Relaxed surfaces of HgGa2SeS3 (P1)

Miller indices refer to the conventional cell with roughly a = 5.5 Å, b = 5.5 Å, c = 6.5 Å, alpha = 64.6°, beta = 64.6°, gamma = 90.0°. A slab's termination, or an adsorbate's site, needn't be the most stable one. Unless it was free, the lattice is the bulk crystal's, which may come from another functional.

A (112) slab (16 Ga, 8 Hg, 24 S and 8 Se atoms), relaxed in r2SCAN+rVV10 with the first 20 atoms held:
56
Lattice="7.7751 0 0 0.2036 12.9857 0 0 0 26.6725" pbc="T T F"
Hg 0.06 3.114 11.053
Ga 3.961 3.142 11.075
Ga 2.032 6.334 11.064
Hg 0.162 9.607 11.053
Ga 4.063 9.635 11.075
Ga 2.133 12.826 11.064
S 6.002 0.14 13.321
S 1.802 0.152 13.321
S 1.903 6.645 13.321
S 6.104 6.633 13.321
S 3.934 3.119 13.352
S 4.036 9.611 13.352
Se 0.209 3.216 13.651
Se 0.311 9.709 13.651
Ga 5.858 2.243 14.19
Ga 0.115 5.544 14.201
Hg 3.989 5.516 14.179
Ga 5.96 8.736 14.19
Ga 0.217 12.037 14.201
Hg 4.091 12.009 14.179
S 1.585 1.678 6.579
Se 7.811 11.474 6.892
Se 7.833 5.062 6.966
S 5.828 1.835 7.186
S 5.87 8.279 7.287
Ga 7.776 0.679 7.798
Hg 2.279 8.088 7.812
Hg 3.316 1.325 8.086
Ga 6.362 3.747 8.121
Ga 7.626 7.129 8.067
Ga 6.397 10.223 8.148
S 0.043 0.717 10.14
S 2.192 4.239 10.136
S 5.738 4.332 10.201
Se 3.992 7.415 10.24
S 2.283 10.747 10.163
S 5.844 10.84 10.241
S 7.767 7.147 10.357
Se 4.081 0.821 10.465
S 2.246 9.049 16.266
S 5.715 2.655 16.36
S 0.103 5.405 16.472
S 5.865 9.045 16.542
S 0.295 12.283 16.474
Ga 2.19 11.236 16.715
Se 4.244 5.644 16.792
Se 4.29 12.203 16.948
Hg 0.144 7.873 17.347
Ga 3.974 7.978 17.318
Ga 2.086 4.996 17.523
Ga 4.272 1.58 17.701
S 2.16 2.74 18.032
Hg 7.631 1.963 18.417
S 1.634 6.71 19.189
S 5.583 1.44 19.527
S 3.359 7.788 19.513

A (112) slab (24 Ga, 12 Hg, 36 S and 12 Se atoms), relaxed in r2SCAN+rVV10 with the first 22 atoms held:
84
Lattice="7.7751 0 0 0.2036 12.9857 0 0 0 32.9232" pbc="T T F"
Se 0.209 3.216 13.651
Se 0.311 9.709 13.651
Ga 5.858 2.243 14.19
Ga 0.115 5.544 14.201
Hg 3.989 5.516 14.179
Ga 5.96 8.736 14.19
Ga 0.217 12.037 14.201
Hg 4.091 12.009 14.179
S 2.156 2.542 16.446
S 5.73 2.554 16.446
S 2.257 9.035 16.446
S 5.832 9.047 16.446
S 0.088 5.521 16.477
S 0.189 12.014 16.477
Se 4.138 5.618 16.776
Se 4.24 12.111 16.776
Hg 0.041 1.425 17.304
Ga 3.942 1.453 17.326
Ga 2.012 4.645 17.315
Hg 0.143 7.918 17.304
Ga 4.044 7.946 17.326
Ga 2.114 11.138 17.315
S 1.6 1.677 6.544
Se 7.795 11.471 6.829
Se 0.084 5.046 6.945
S 5.829 1.842 7.149
S 5.891 8.275 7.244
Ga 7.774 0.672 7.734
Hg 2.261 8.119 7.735
Ga 7.627 7.113 8.035
Hg 3.318 1.32 8.067
Ga 6.386 3.736 8.106
Ga 6.417 10.215 8.124
S 0.027 0.668 10.084
S 2.22 4.221 10.134
S 2.323 10.714 10.12
S 5.811 4.297 10.204
Se 4.019 7.353 10.151
S 5.886 10.782 10.227
S 7.779 7.115 10.324
Se 4.083 0.815 10.442
Hg 0.145 3.01 11.04
Ga 2.059 6.349 11.019
Hg 0.241 9.545 11.035
Ga 4.104 9.544 11.012
Ga 2.129 12.812 11.002
Ga 4.007 3.15 11.051
S 1.795 0.138 13.272
S 6.008 0.145 13.303
S 3.937 3.107 13.329
S 1.907 6.632 13.297
S 6.101 6.633 13.313
S 4.044 9.596 13.306
S 1.884 4.914 19.593
S 6.04 4.932 19.576
S 3.978 7.908 19.59
S 1.967 11.462 19.584
S 3.941 1.455 19.652
S 6.194 11.454 19.671
Se 0.15 1.584 19.941
Se 0.31 7.973 19.915
Ga 5.914 7.051 20.435
Hg 4.04 10.294 20.43
Ga 7.821 3.915 20.53
Ga 0.214 10.296 20.467
Ga 5.845 0.572 20.55
Hg 3.991 3.873 20.607
S 2.111 0.862 22.554
S 5.789 7.44 22.614
S 0.204 10.192 22.743
S 0.162 4.131 22.797
S 5.745 0.875 22.89
Ga 2.043 3.046 23.007
Se 4.324 10.453 23.05
Se 4.146 4.012 23.314
Hg 0.222 12.648 23.64
Ga 4.045 12.779 23.613
Ga 2.18 9.796 23.804
Ga 4.35 6.404 23.988
S 2.247 7.543 24.314
Hg 7.713 6.777 24.685
S 1.716 11.484 25.48
S 5.666 6.286 25.81
S 3.438 12.57 25.805
